Relaxed structures: amorphous SiO2/HfO2 with an oxide layer of 75% Yb and 25% Nb

Each slab has the added oxide between SiO2 below and HfO2 above. Learned potentials melted, quenched and relaxed it. DFT then relaxed only its middle, for up to 12 steps.

A slab (Hf24Nb2O110Si24Yb6), relaxed in r2SCAN:
166
Lattice="10.5 0 0 0 10.5 0 0 0 29" pbc="T T F"
O 3.78 10.468 5.098
O 1.109 0.936 5.176
O 9.047 0.356 5.387
O 6.567 9.819 5.357
O 8.426 7.992 5.515
Si 2.573 0.771 5.857
Si 8.095 9.594 5.889
Si 10.237 1.318 6.011
O 10.096 2.97 6.022
O 6.473 6.124 6.013
Si 5.128 10.182 6.022
O 3.135 2.263 6.196
O 8.878 5.301 6.261
Si 7.968 6.648 6.371
O 5.051 3.951 6.541
O 5.435 1.147 6.704
O 4.681 8.892 6.907
Si 4.541 2.48 6.992
Si 9.962 4.317 6.984
Si 5.628 5.337 7.164
O 0.673 5.413 7.263
O 2.347 10.496 7.293
O 8.275 9.634 7.502
O 10.433 0.871 7.566
O 2.32 7.533 7.682
O 4.578 6.407 7.772
O 7.896 7.128 7.94
Si 3.906 7.888 7.921
O 10.276 7.886 8.145
Si 0.96 6.769 8.157
Si 1.273 0.52 8.397
O 9.624 3.639 8.431
O 6.603 4.826 8.363
Si 8.754 8.41 8.453
O 4.354 2.448 8.598
O 1.834 1.86 9.118
O 4.104 8.688 9.305
O 0.893 9.983 9.546
Si 3.143 2.643 9.621
O 2.634 4.194 9.583
O 1.053 6.29 9.695
Si 9.409 3.169 9.961
Si 7.037 4.952 9.955
O 8.501 8.677 10.023
O 7.914 3.631 10.346
O 8.113 6.117 10.316
Si 1.434 4.901 10.365
O 9.428 1.645 10.559
O 0.182 3.907 10.761
Si 4.066 8.787 10.92
O 5.782 4.966 11.004
O 3.637 2.24 11.082
O 3.834 7.182 11.246
Si 8.488 7.466 11.158
O 5.474 9.429 11.439
Yb 0.802 9.331 11.477
O 2.847 9.582 11.575
O 10.01 7.55 11.774
O 7.181 0.969 11.931
O 1.943 5.258 11.86
Si 8.761 1.293 12.036
O 7.4 7.616 12.299
Si 3.043 6.399 12.399
Si 5.473 4.798 12.613
Si 6.025 10.47 12.581
O 9.59 10.476 12.637
Si 3.953 2.162 12.681
O 9.173 2.512 13.022
O 5.189 3.233 12.955
O 4.701 0.783 13.07
O 4.123 5.506 13.14
O 2.153 7.465 13.207
Yb 0.796 3.698 13.261
O 2.546 2.389 13.438
O 9.653 5.099 13.541
O 6.639 5.36 13.56
Yb -0.001 6.977 13.86
O 6.729 9.807 13.856
O 0.833 9.29 13.985
Yb 8.106 3.986 14.199
Hf 6.775 7.828 14.181
Si 9.79 9.819 14.219
O 1.591 5.395 14.367
O 4.763 8.099 14.387
O 8.946 8.454 14.408
Hf 2.934 8.58 14.811
O 9.742 0.371 15.415
O 0.744 3.315 15.438
O 7.372 6.903 15.844
O 2.724 10.263 15.877
Yb 1.104 1.291 15.973
Nb 1.113 5.134 16.14
O 10.238 6.458 16.108
O 8.457 3.435 16.156
O 2.649 7.265 16.245
Hf 8.508 7.166 17.381
O 2.503 4.954 17.547
O 7.481 8.989 17.578
O 2.386 1.893 17.678
O 0.03 4.46 17.745
Yb 3.709 0.029 17.803
O 10.289 1.521 17.771
O 4.978 1.817 17.817
O 4.688 8.557 17.797
O 10.027 8.67 17.817
O 7.757 1.599 17.893
O 4.995 5.093 17.885
Hf 3.766 6.784 17.936
Nb 8.778 3.363 17.968
O 8.053 5.21 18.015
Hf 8.821 10.398 18.168
Hf 3.744 3.377 18.28
O 2.003 10.19 19.041
O 2.138 6.98 19.091
O 7.362 7.093 19.221
Hf 1.056 1.641 19.33
Hf 6.427 5.267 19.35
Hf 6.173 8.73 19.264
Hf 6.297 1.619 19.365
Hf 0.988 5.097 19.391
Hf 0.8 8.557 19.355
O 7.372 3.412 19.474
O 2.218 3.426 19.652
O 7.421 10.364 19.659
O 10.136 3.294 19.811
O 10.227 6.75 19.794
O 4.891 6.862 19.784
O 4.893 10.437 19.753
O 10.111 10.382 19.816
O 4.914 3.357 19.873
O 0.807 1.613 21.444
O 6.06 1.614 21.449
O 0.81 5.109 21.442
O 6.059 5.115 21.45
O 0.809 8.611 21.444
O 6.063 8.61 21.448
O 3.534 1.616 21.646
O 8.78 1.614 21.637
O 3.533 5.117 21.644
O 8.782 5.117 21.637
O 3.532 8.618 21.645
O 8.784 8.614 21.638
Hf 4.649 3.368 21.934
Hf 9.897 3.365 21.923
Hf 4.646 6.868 21.936
Hf 9.899 6.865 21.924
Hf 4.648 10.366 21.937
Hf 9.897 10.366 21.925
Hf 2.061 1.615 23.03
Hf 7.314 1.613 23.031
Hf 2.06 5.113 23.03
Hf 7.316 5.115 23.031
Hf 2.059 8.614 23.031
Hf 7.316 8.612 23.031
O 0.767 3.366 23.398
O 6.021 3.368 23.407
O 8.461 3.365 23.45
O 0.767 6.865 23.399
O 6.02 6.87 23.406
O 0.768 10.365 23.399
O 6.022 10.364 23.406
O 3.209 3.365 23.458
O 3.206 6.865 23.459
O 8.464 6.863 23.454
O 3.208 10.366 23.461
O 8.463 10.364 23.453

A slab (Hf24Nb2O110Si24Yb6), relaxed in r2SCAN:
166
Lattice="10.5 0 0 0 10.5 0 0 0 29" pbc="T T F"
O 0.8 4.905 5.123
O 2.121 7.28 5.107
O 3.674 9.359 5.412
O 4.831 1.484 5.517
O 0.813 2.128 5.468
O 10.127 7.461 5.478
O 3.021 3.514 5.584
Si 0.868 6.426 5.691
O 6.137 9.443 5.747
Si 1.425 3.586 5.872
O 0.05 10.174 5.881
Si 4.831 10.38 5.991
Si 3.241 7.932 6.079
Si 4.372 2.923 6.272
O 5.405 4.219 6.257
O 4.287 6.705 6.263
Si 9.913 8.779 6.432
O 6.742 6.724 6.5
Si 0.687 0.964 6.618
Si 6.857 8.357 6.744
O 8.355 8.876 6.662
Si 5.452 5.758 6.87
O 1.055 6.288 7.309
O 2.126 0.716 7.361
O 1.073 3.748 7.447
O 2.691 8.242 7.596
O 4.603 10.493 7.583
O 10.264 1.556 7.842
O 4.023 2.496 7.815
O 0.096 8.623 7.894
Si 3.498 0.993 8.213
Si 1.317 7.613 8.199
O 6.269 8.581 8.229
O 5.309 5.519 8.477
Si 0.381 2.865 8.601
O 1.679 2.785 9.577
O 9.718 3.273 9.719
O 1.2 7.224 9.736
O 3.312 0.571 9.755
Si 6.417 8.713 9.828
Si 5.096 6.057 9.983
O 3.509 6.441 9.992
O 7.869 9.313 10.21
O 6.132 7.212 10.415
Yb 2.911 4.23 10.46
O 5.346 9.704 10.489
O 9.551 0.868 10.873
O 5.089 4.74 10.927
Si 3.821 10.016 10.892
Si 2.213 7.182 11.019
O 3.019 8.633 11.077
Si 9.691 2.479 11.151
Si 8.518 10.21 11.386
O 2.191 5.721 11.88
O 8.361 2.872 12.018
O 0.501 2.837 12.096
O 7.34 0.461 12.227
O 1.01 7.657 12.203
O 3.702 0.301 12.311
O 3.19 3.316 12.319
O 9.299 9.183 12.362
O 1.155 10.244 12.733
Si 0.281 8.911 12.903
Si 7.56 1.853 13.038
Yb 5.287 4.333 13.041
Si 1.802 2.979 13.052
O 7.039 5.315 13.408
Si 2.562 0.143 13.453
O 6.201 2.512 13.616
Yb 1.089 6.122 13.923
O 2.147 1.666 13.992
O 8.588 1.478 14.256
O 1.489 3.992 14.302
O 9.413 6.068 14.344
O 0.281 8.327 14.426
O 2.942 9.703 14.649
Si 7.999 5.32 14.664
O 5.489 7.588 14.673
O 2.811 6.636 15.14
O 4.902 4.652 15.154
O 8.088 3.779 15.294
O 5.412 0.472 15.584
Si 8.802 2.348 15.608
O 7.773 9.041 15.593
Nb 5.884 9.174 15.697
Hf 9.289 7.729 15.889
Hf 1.811 2.684 15.995
Yb 5.707 2.775 15.967
O 7.554 6.148 16.024
Hf 4.569 6.455 15.995
Yb 1.961 8.443 16.041
O 10.281 2.439 16.118
O 3.721 2.4 16.44
O 0.495 6.503 16.351
O 1.721 0.792 16.563
O 7.784 1.682 16.747
O 4.223 8.553 16.663
O 10.498 9.114 16.84
Yb 3.759 0.369 17.375
O 1.715 3.884 17.667
O 6.211 4.038 17.72
O 8.757 7.359 17.794
O 6.204 9.46 17.799
O 5.598 6.721 17.961
O 2.22 9.324 18.03
Hf 0.621 0.131 18.118
O 9.251 4.654 18.099
Hf 0.684 5.646 18.094
Hf 7.434 5.738 18.143
Nb 7.345 0.505 18.302
O 5.471 1.449 18.359
O 2.492 6.544 18.397
O 9.061 10.237 18.413
O 2.606 1.196 19.019
O 0.105 1.921 19.042
Hf 5.781 3.125 19.434
Hf 5.801 8.187 19.414
Hf 2.111 2.971 19.484
Hf 9.249 3.254 19.531
O 0.242 7.049 19.515
Hf 2.12 8.095 19.549
Hf 9.148 8.335 19.493
O 7.627 1.892 19.605
O 7.453 7.032 19.785
O 3.935 3.86 19.893
O 0.499 4.294 20.023
O 7.392 4.368 19.972
O 4 8.947 19.955
O 0.473 9.507 19.969
O 7.29 9.587 19.997
O 2.186 3.029 21.62
O 5.683 3.03 21.622
O 9.184 3.025 21.624
O 2.185 8.277 21.636
O 5.683 8.278 21.636
O 9.184 8.274 21.635
O 2.185 0.303 21.823
O 5.688 0.303 21.826
O 9.185 0.297 21.828
O 2.184 5.555 21.821
O 5.69 5.555 21.826
O 9.187 5.553 21.822
Hf 0.435 4.44 22.106
Hf 3.936 4.443 22.106
Hf 7.438 4.441 22.109
Hf 0.437 9.688 22.119
Hf 3.936 9.69 22.119
Hf 7.434 9.688 22.122
Hf 2.187 1.779 23.205
Hf 5.686 1.778 23.207
Hf 9.187 1.774 23.208
Hf 2.186 7.022 23.215
Hf 5.688 7.024 23.217
Hf 9.187 7.021 23.215
O 0.436 0.63 23.638
O 3.936 0.632 23.636
O 7.436 0.629 23.641
O 0.438 3.069 23.577
O 3.932 3.071 23.577
O 7.432 3.067 23.579
O 0.435 5.875 23.637
O 3.936 5.876 23.635
O 7.441 5.874 23.64
O 0.436 8.316 23.591
O 3.934 8.316 23.591
O 7.431 8.315 23.593

A slab (Hf24Nb2O110Si24Yb6), relaxed in r2SCAN:
166
Lattice="10.5 0 0 0 10.5 0 0 0 29" pbc="T T F"
O 8.537 1.519 5.106
O 7.627 9.33 5.142
O 7.318 6.586 5.208
O 9.685 7.836 5.338
O 0.241 3.421 5.449
O 8.149 4.062 5.381
O 1.026 5.926 5.612
Si 7.677 0.293 5.837
Si 9.214 2.897 5.765
O 5.529 4.662 5.753
Si 8.112 7.9 5.772
Si 7.079 5.138 5.942
O 2.837 4.144 6
Si 1.261 4.443 6.25
Si 0.442 7.311 6.191
O 6.146 0.677 6.27
O 1.574 8.473 6.457
Si 4.309 4.074 6.678
O 4.557 2.524 6.991
O 8.451 0.153 7.254
O 9.367 2.627 7.363
O 7.882 7.853 7.393
O 7.405 5.312 7.534
Si 5.653 1.527 7.589
O 10.353 6.924 7.641
O 3.285 7.091 7.754
Si 2.449 8.462 7.84
O 0.984 4.418 7.869
Si 8.473 1.536 8.123
O 4.376 4.827 8.113
O 7.002 2.208 8.193
O 3.362 9.729 8.188
Si 7.291 6.694 8.382
O 5.745 7.101 8.53
Si 4.351 6.326 8.689
O 5.082 0.816 8.879
O 1.456 8.416 9.105
Si 0.341 7.28 9.166
Si 1.013 4.157 9.414
Si 3.835 0.042 9.498
O 8.663 1.146 9.714
O 1.151 5.931 9.784
O 7.802 6.417 9.872
O 2.529 4.039 10.029
O 2.738 1.091 10.099
O 3.851 6.35 10.243
O 10.453 3.49 10.316
O 9.831 7.74 10.273
Si 2.574 5.522 10.704
O 4.335 9.627 10.74
Si 8.754 6.839 11.143
Si 7.965 1.029 11.208
O 6.444 0.463 11.316
Si 2.485 1.145 11.72
O 7.865 2.484 11.924
O 9.432 5.63 11.896
O 1.659 10.265 11.988
Si 5.127 10.317 12.02
O 8.078 7.936 12.114
O 8.87 10.496 12.074
O 2.035 5.513 12.172
O 1.882 2.434 12.444
Yb 0.22 4.058 12.419
O 4.01 1.039 12.455
Si 8.773 9.139 12.987
O 2.349 7.912 13.114
Si 1.397 9.24 13.198
O 10.352 8.72 13.298
O 5.352 9.433 13.303
Si 7.815 3.007 13.479
O 7.025 4.382 13.734
O 9.437 3.04 13.805
O 3.832 4.777 13.841
Nb 2.574 6.244 14.076
Yb 3.54 2.515 14.336
O 8.004 9.292 14.357
O 7.133 1.896 14.482
O 0.99 5.226 14.479
O 1.703 9.995 14.593
Yb 5.624 5.284 14.996
Yb 6.152 9.237 15.226
O 3.99 6.872 15.278
O 1.886 2.629 15.361
Yb 10.436 2.281 15.557
O 5.023 3.421 15.773
O 4.619 0.634 15.908
O 9.899 0.288 16.03
O 6.604 7.147 15.951
O 1.497 7.323 15.965
Hf 0.695 9.234 16.13
Hf 6.215 1.805 16.225
O 9.55 4.077 16.334
Hf 0.17 5.734 16.276
O 9.235 7.099 16.276
O 7.167 0.005 16.756
Si 7.799 7.038 17.055
Yb 3.452 7.346 17.329
O 2.256 9.486 17.339
O 2.237 5.167 17.529
O 7.662 2.319 17.708
Hf 8.894 0.314 17.838
O 2.537 2.151 17.939
O 4.78 5.455 17.907
O 7.598 5.585 17.864
O 4.815 9.057 17.874
Hf 3.753 0.344 18.024
O 10.174 2.054 17.97
O 10.2 9.216 17.972
O 5.044 2.11 18.054
O 10.244 5.548 18.228
O 7.583 8.148 18.231
Nb 3.529 3.832 18.263
Hf 9.03 3.866 18.331
O 2.306 7.392 19.15
O 7.536 0.278 19.444
Hf 6.18 5.448 19.394
Hf 6.221 9.106 19.35
O 2.327 0.237 19.538
Hf 1.091 1.95 19.477
Hf 6.478 2.031 19.483
Hf 1.183 5.75 19.528
Hf 1.045 9.063 19.451
O 7.503 3.832 19.715
O 5.013 0.314 19.827
O 2.391 3.93 19.766
O 10.324 0.355 19.94
O 10.337 3.711 19.942
O 4.971 3.836 19.872
O 5.436 7.282 19.92
O 10.467 7.355 20.054
O 1.016 2.056 21.576
O 6.263 2.061 21.556
O 1.014 5.561 21.579
O 6.261 5.565 21.558
O 1.015 9.063 21.578
O 6.261 9.072 21.554
O 3.734 2.063 21.76
O 8.988 2.058 21.764
O 3.731 5.565 21.756
O 8.989 5.562 21.766
O 3.732 9.065 21.758
O 8.988 9.061 21.762
Hf 4.851 0.315 22.038
Hf 4.85 3.815 22.039
Hf 4.849 7.316 22.037
Hf 10.106 0.31 22.058
Hf 10.103 3.81 22.061
Hf 10.104 7.312 22.061
Hf 7.511 2.059 23.145
Hf 7.511 5.563 23.145
Hf 7.511 9.063 23.143
Hf 2.27 2.061 23.158
Hf 2.27 5.562 23.159
Hf 2.27 9.062 23.159
O 0.975 0.314 23.536
O 6.219 0.319 23.515
O 0.973 3.812 23.535
O 6.218 3.816 23.512
O 0.974 7.314 23.536
O 6.219 7.322 23.508
O 3.419 0.311 23.576
O 8.661 0.309 23.577
O 3.417 3.814 23.574
O 8.657 3.809 23.576
O 3.418 7.312 23.575
O 8.659 7.313 23.578

A slab (Hf24Nb2O110Si24Yb6), relaxed in r2SCAN:
166
Lattice="10.5 0 0 0 10.5 0 0 0 29" pbc="T T F"
O 0.289 7.352 5.077
O 8.168 8.371 5.075
O 7.539 0.433 5.235
O 5.524 9.154 5.206
O 8.546 5.795 5.284
O 2.95 8.216 5.281
O 7.878 3.098 5.61
Si 9.219 7.242 5.609
Si 7.068 9.426 5.677
O 3.415 0.221 5.937
Si 4.06 9.236 5.936
O 9.895 1.526 6.004
O 10.325 4.081 5.981
Si 1.636 7.568 6.003
Si 8.265 1.59 6.112
O 1.94 2.366 6.13
Si 8.732 4.411 6.103
Si 0.412 2.685 6.546
O 2.099 6.208 6.776
Si 2.875 1.327 6.981
O 9.375 7.399 7.227
O 1.203 8.597 7.193
O 7.112 9.356 7.309
O 4.313 8.902 7.487
O 4.19 2.051 7.627
O 8.316 4.594 7.647
O 7.849 1.303 7.691
O 9.588 9.929 7.94
Si 10.303 8.498 7.99
O 1.874 0.763 8.171
O 0.317 2.795 8.175
O 5.764 4.244 8.176
O 3.12 4.274 8.201
Si 2.657 5.803 8.25
Si 8.041 10.284 8.276
Si 4.426 3.384 8.529
O 3.954 6.67 8.706
Si 7.194 4.654 8.793
Si 4.044 8.25 8.959
Si 1.085 1.754 9.235
O 1.57 6.101 9.405
O 7.079 6.085 9.523
O 0.056 8.182 9.549
O 7.359 10.252 9.742
O 2.665 8.528 9.812
O 7.62 3.543 9.903
O 5.299 8.582 9.972
O 4.61 3.051 10.084
O 10.358 1.347 10.234
Si 1.401 7.528 10.211
O 2.328 1.968 10.29
O 4.802 0.54 10.65
Si 5.982 9.944 10.57
Si 3.853 1.895 10.92
Si 7.832 3.802 11.483
Yb 6.96 6.441 11.478
Si 9.76 1.441 11.742
O 8.819 5.127 11.652
O 1.174 7.222 11.754
O 8.466 2.4 11.998
O 6.649 9.519 12.014
O 8.571 7.769 12.105
O 9.27 10.427 12.103
O 6.518 4.452 12.2
O 3.844 2.243 12.457
Si 8.209 9.294 12.511
O 0.397 1.997 12.752
Yb 10.18 6.217 12.76
O 0.112 4.351 14.085
Si 0.486 2.733 14.222
Yb 3.867 3.274 14.181
O 8.236 9.298 14.16
O 3.1 5.29 14.506
O 9.332 6.915 14.678
O 2.008 2.398 14.788
O 6.763 7.062 15.027
Si 8.13 7.929 15.1
O 9.974 2.008 15.239
O 4.549 1.881 15.512
Yb 9.094 0.301 15.988
O 7.117 0.892 15.998
Yb 10.051 5.345 16.001
O 1.223 6.838 15.969
Nb 2.716 5.819 16.22
Yb 2.675 1.006 16.42
Si 5.61 1.06 16.439
O 4.713 4.455 16.486
O 8.334 8.68 16.52
O 4.647 10.184 16.502
O 1.344 4.333 16.648
O 7.939 4.861 16.636
Hf 6.128 5.911 16.564
O 4.32 7.084 16.634
O 0.93 10.099 16.761
O 5.579 1.911 17.889
Hf 4.524 8.703 17.932
O 6.461 7.384 17.992
O 9.227 0.133 18.149
O 2.739 2.494 18.094
O 2.548 7.89 18.21
O 9.828 2.79 18.273
O 9.925 5.304 18.319
O 2.893 5.157 18.386
O 9.958 8.086 18.438
Nb 1.091 9.156 18.436
O 2.933 10.332 18.366
Hf 4.464 3.745 18.517
Hf 8.225 4.033 18.523
O 6.234 4.837 18.514
O 6.19 9.878 18.545
Hf 1.074 3.818 18.633
Hf 7.997 8.969 18.57
O 7.767 2.346 19.647
Hf 9.602 1.286 19.744
Hf 6.13 0.989 19.802
O 4.582 7.603 19.753
Hf 2.847 1.194 19.866
Hf 6.252 6.398 19.881
Hf 2.808 6.547 19.897
Hf 9.893 6.606 19.91
O 1.04 2.277 20.01
O 8.009 7.574 20.035
O 0.875 10.293 20.042
O 4.498 2.408 20.053
O 1.116 7.623 20.207
O 1.06 5.077 20.282
O 4.511 5.102 20.314
O 8.116 5.087 20.257
O 8.016 10.351 20.317
O 4.465 10.406 20.401
O 2.754 6.239 21.947
O 6.26 6.237 21.949
O 9.763 6.236 21.949
O 2.761 0.991 21.953
O 6.258 0.988 21.951
O 9.761 0.986 21.951
O 2.759 3.713 22.142
O 6.261 3.711 22.142
O 9.76 3.708 22.138
O 2.761 8.965 22.143
O 6.26 8.961 22.141
O 9.76 8.961 22.14
Hf 1.009 4.831 22.431
Hf 4.51 4.829 22.43
Hf 8.012 4.828 22.431
Hf 1.011 10.081 22.434
Hf 4.511 10.082 22.435
Hf 8.011 10.079 22.433
Hf 2.76 2.245 23.535
Hf 6.26 2.244 23.534
Hf 9.76 2.244 23.533
Hf 2.759 7.493 23.531
Hf 6.259 7.494 23.531
Hf 9.76 7.493 23.532
O 1.01 0.953 23.906
O 4.511 0.954 23.907
O 8.01 0.952 23.903
O 1.01 6.202 23.905
O 4.506 6.204 23.898
O 8.012 6.202 23.901
O 1.008 3.395 23.96
O 4.509 3.395 23.96
O 8.011 3.394 23.961
O 1.009 8.644 23.961
O 4.51 8.644 23.96
O 8.009 8.643 23.96

A slab (Hf24Nb2O110Si24Yb6), relaxed in r2SCAN:
166
Lattice="10.5 0 0 0 10.5 0 0 0 29" pbc="T T F"
O 8.62 4.161 5.039
O 5.714 4.137 5.231
O 0.747 5.16 5.197
O 2.702 7.331 5.324
O 5.277 7.773 5.51
O 7.341 6.293 5.648
O 3.892 2.138 5.659
Si 7.195 4.681 5.709
O 3.81 9.864 5.836
Si 10.064 4.243 5.858
O 3.202 4.806 5.947
Si 2.022 5.938 5.913
Si 4.367 3.67 6.081
Si 3.845 8.242 6.078
O 0.061 2.708 6.207
O 7.486 8.92 6.296
Si 6.628 7.547 6.364
O 9.301 0.423 6.477
Si 3.911 0.792 6.617
Si 8.727 9.537 7.128
O 7.202 4.192 7.247
O 9.757 8.275 7.21
Si 9.943 1.676 7.331
O 9.688 4.899 7.309
O 1.394 6.51 7.296
O 2.667 0.768 7.627
O 5.21 1.019 7.612
O 4.679 3.568 7.671
O 3.847 7.892 7.682
O 6.277 7.185 7.931
Si 0.535 7.675 8.016
Si 8.517 4.153 8.166
O 8.979 2.593 8.283
O 1.433 8.998 8.26
O 0.371 0.977 8.463
Si 5.148 2.332 8.599
O 8.257 10.079 8.578
Si 1.675 0.043 8.664
Si 4.896 7.31 8.789
O 6.557 2.574 9.356
O 4.283 5.96 9.493
O 0.146 7.104 9.482
O 8.309 4.883 9.578
O 4.049 2.202 9.771
O 5.073 8.339 10.007
O 2.231 0.09 10.17
Si 8.511 10.09 10.171
O 5.79 0.303 10.309
O 9.996 9.756 10.639
Si 6.67 1.642 10.674
O 7.545 8.95 10.841
O 8.142 1.028 10.889
Si 5.939 9.317 10.915
Si 3.624 5.599 10.957
O 2.091 6.092 11.002
Si 0.575 6.678 10.987
Si 8.483 4.981 11.194
Si 4.147 2.535 11.347
O 3.628 4.046 11.434
O 9.948 5.639 11.496
Si 2.507 0.082 11.762
O 5.753 2.372 11.839
O 7.289 5.953 11.822
O 8.349 3.564 11.9
O 0.561 7.922 12.037
O 4.622 6.256 12.058
O 3.266 1.471 12.172
O 3.23 9.233 12.215
Si 10.483 9.421 12.164
O 5.696 9.361 12.491
O 1.073 0.066 12.551
Si 6.025 5.921 12.87
O 9.373 9.609 13.308
Yb 7.677 2.96 13.764
O 6.084 4.596 13.808
O 5.994 7.236 13.801
Hf 4.215 8.475 13.758
Yb 7.385 8.947 13.789
O 2.948 6.951 14.237
O 7.449 0.848 14.288
O 9.557 2.708 14.834
Yb 9.724 0.57 15.028
O 3.244 9.612 15.04
O 5.854 9.467 15.194
O 3.098 4.308 15.511
O 7.94 7.702 15.52
O 0.352 6.162 15.646
O 1.288 0.839 15.749
Nb 2.199 6.044 15.721
O 0.003 8.958 15.901
O 7.167 3.213 15.964
Yb 5.33 4.388 15.951
Hf 6.465 1.062 16.095
O 4.773 2.167 16.097
Nb 1.811 9.506 16.274
Yb 2.594 2.42 16.538
O 5.089 6.622 16.478
O 8.508 1.104 16.729
Hf 9.164 3.149 16.793
Hf 9.476 7.308 16.767
O 2.607 7.618 16.846
Hf 6.262 8.273 16.788
O 8.885 5.276 17.411
O 0.652 3.203 17.481
O 5.841 10.266 17.536
O 2.306 5.323 17.756
O 8.016 8.534 17.793
O 2.072 10.008 18.032
O 5.088 4.698 18.136
Hf 3.949 6.504 18.341
O 3.072 2.674 18.631
O 10.39 7.813 18.579
O 5.201 8.114 18.642
O 8.625 2.919 18.731
Hf 1.622 4.068 19.108
Hf 8.539 4.953 19.387
Hf 5.205 10.013 19.436
O 5.683 1.595 19.458
Hf 4.806 3.408 19.603
O 2.67 7.272 19.595
O 7.931 6.75 19.731
Hf 8.708 8.526 19.665
Hf 1.603 8.849 19.679
O 10.397 4.685 20.11
Yb 7.688 1.861 20.177
O 6.821 4.078 20.205
O 3.329 4.67 20.199
O 3.351 9.908 20.228
O 7.11 9.972 20.186
O 10.286 9.748 20.268
O 1.578 3.234 21.842
O 5.076 3.24 21.84
O 8.585 3.234 21.842
O 5.08 8.488 21.848
O 1.581 8.483 21.85
O 8.589 8.483 21.851
O 1.577 0.511 22.045
O 5.078 0.513 22.04
O 8.581 0.51 22.044
O 1.579 5.762 22.043
O 5.081 5.766 22.035
O 8.582 5.763 22.04
Hf 10.331 4.649 22.328
Hf 3.33 4.652 22.324
Hf 6.83 4.653 22.323
Hf 3.327 9.9 22.332
Hf 6.829 9.901 22.332
Hf 10.33 9.898 22.336
Hf 1.578 1.989 23.43
Hf 5.077 1.989 23.424
Hf 8.579 1.987 23.428
Hf 1.581 7.235 23.434
Hf 5.082 7.236 23.43
Hf 8.583 7.234 23.433
O 3.327 3.284 23.799
O 6.827 3.283 23.794
O 10.328 3.283 23.804
O 3.329 8.532 23.806
O 6.832 8.532 23.804
O 10.334 8.53 23.813
O 3.329 0.843 23.855
O 6.827 0.843 23.852
O 10.327 0.841 23.858
O 3.334 6.089 23.852
O 6.831 6.09 23.851
O 10.33 6.088 23.856
